Relaxed structures: ZrNi6Si4

The amount of Ge in ZrNi6Si4 was varied, by putting it in place of one Si atom (6-fold site) in cells of 22 and 11 atoms. In each cell the atoms and the lattice relaxed.

ZrNi6Si4 (P-6m2), relaxed in PBEsol:
{"group": "P-6m2", "cell": {"a": 6.514, "c": 3.577}, "sites": [["Ni", "3j", 0.5348, 0.0697, 0], ["Ni", "3k", 0.2022, 0.4045, 0.5], ["Si", "1c", "1/3", "2/3", 0], ["Si", "3k", 0.3852, 0.1926, 0.5], ["Zr", "1a", 0, 0, 0]]}

ZrNi6Si4 (P-6m2), relaxed in HSE06:
{"group": "P-6m2", "cell": {"a": 6.536, "c": 3.557}, "sites": [["Ni", "3j", 0.5343, 0.0686, 0], ["Ni", "3k", 0.2015, 0.4031, 0.5], ["Si", "1c", "1/3", "2/3", 0], ["Si", "3k", 0.3835, 0.1918, 0.5], ["Zr", "1a", 0, 0, 0]]}

Ge substituting for Si (6-fold site) in ZrNi6Si4 (P-6m2), 12.5% Ge, relaxed in r2SCAN:
{"group": "Amm2", "cell": {"a": 7.191, "b": 6.541, "c": 11.368}, "sites": [["Ge", "2a", 0, 0, 0.1898], ["Ni", "2a", 0, 0, 0.7973], ["Ni", "2b", 0.5, 0, 0.7982], ["Ni", "4c", 0.2501, 0, 0.4656], ["Ni", "4d", 0, 0.1904, 0.5986], ["Ni", "4e", 0.5, 0.1972, 0.6012], ["Ni", "8f", 0.2537, 0.2012, 0.2699], ["Si", "2b", 0.5, 0, 0.1933], ["Si", "4c", 0.2507, 0, 0.6667], ["Si", "4d", 0, 0.2114, 0.4036], ["Si", "4e", 0.5, 0.2092, 0.4043], ["Zr", "4c", 0.2522, 0, 0.9976]]}

Ge substituting for Si (6-fold site) in ZrNi6Si4 (P-6m2), 12.5% Ge, relaxed in PBEsol:
{"group": "Amm2", "cell": {"a": 7.163, "b": 6.533, "c": 11.345}, "sites": [["Ge", "2b", 0.5, 0, 0.1896], ["Ni", "2a", 0, 0, 0.7981], ["Ni", "2b", 0.5, 0, 0.7972], ["Ni", "4c", 0.25, 0, 0.4654], ["Ni", "4d", 0, 0.1971, 0.6013], ["Ni", "4e", 0.5, 0.1905, 0.5987], ["Ni", "8f", 0.2465, 0.2008, 0.2698], ["Si", "2a", 0, 0, 0.1927], ["Si", "4c", 0.2493, 0, 0.6667], ["Si", "4d", 0, 0.2104, 0.4046], ["Si", "4e", 0.5, 0.2124, 0.4037], ["Zr", "4c", 0.2481, 0, 0.9979]]}

Ge substituting for Si (6-fold site) in ZrNi6Si4 (P-6m2), 12.5% Ge, relaxed in HSE06:
{"group": "Amm2", "cell": {"a": 7.127, "b": 6.554, "c": 11.381}, "sites": [["Ge", "2b", 0.5, 0, 0.1893], ["Ni", "2a", 0, 0, 0.7987], ["Ni", "2b", 0.5, 0, 0.798], ["Ni", "4c", 0.2497, 0, 0.4658], ["Ni", "4d", 0, 0.1981, 0.6007], ["Ni", "4e", 0.5, 0.1914, 0.5984], ["Ni", "8f", 0.2464, 0.2019, 0.2696], ["Si", "2a", 0, 0, 0.192], ["Si", "4c", 0.2493, 0, 0.6666], ["Si", "4d", 0, 0.2114, 0.4048], ["Si", "4e", 0.5, 0.2134, 0.4043], ["Zr", "4c", 0.248, 0, 0.9979]]}

Ge substituting for Si (6-fold site) in ZrNi6Si4 (P-6m2), 25% Ge, relaxed in r2SCAN:
11
Lattice="0 0 -3.5972 3.3115 -5.7015 0 -3.2819 -5.6844 0" pbc="T T T"
Ni 0.066 -9.063 -1.799
Ni 1.318 -6.894 -1.799
Ni -1.278 -6.841 -1.799
Si -1.386 -4.586 -1.799
Ge 1.431 -4.616 -1.799
Si -0.003 -2.192 -1.799
Si 0.019 -7.59 0
Zr -3.233 -5.713 0
Ni -0.061 -5.308 0
Ni -1.303 -3.038 0
Ni 1.284 -2.978 0

Ge substituting for Si (6-fold site) in ZrNi6Si4 (P-6m2), 25% Ge, relaxed in PBEsol:
11
Lattice="0 0 -3.5843 3.2999 -5.6893 0 -3.2771 -5.6762 0" pbc="T T T"
Ni 0.058 -9.047 -1.792
Ni 1.31 -6.879 -1.792
Ni -1.278 -6.83 -1.792
Si -1.39 -4.584 -1.792
Ge 1.426 -4.607 -1.792
Si -0.002 -2.181 -1.792
Si 0.015 -7.577 0
Zr -3.234 -5.701 0
Ni -0.058 -5.297 0
Ni -1.298 -3.035 0
Ni 1.281 -2.977 0

Ge substituting for Si (6-fold site) in ZrNi6Si4 (P-6m2), 25% Ge, relaxed in HSE06:
11
Lattice="0 0 -3.5675 3.3092 -5.7081 0 -3.2888 -5.6963 0" pbc="T T T"
Ni 0.059 -9.086 -1.784
Ni -1.29 -6.851 -1.784
Ni 1.321 -6.901 -1.784
Si -1.402 -4.603 -1.784
Ge 1.431 -4.624 -1.784
Si -0.003 -2.181 -1.784
Si 0.015 -7.604 0
Zr -3.247 -5.72 0
Ni -0.062 -5.323 0
Ni -1.306 -3.044 0
Ni 1.29 -2.981 0
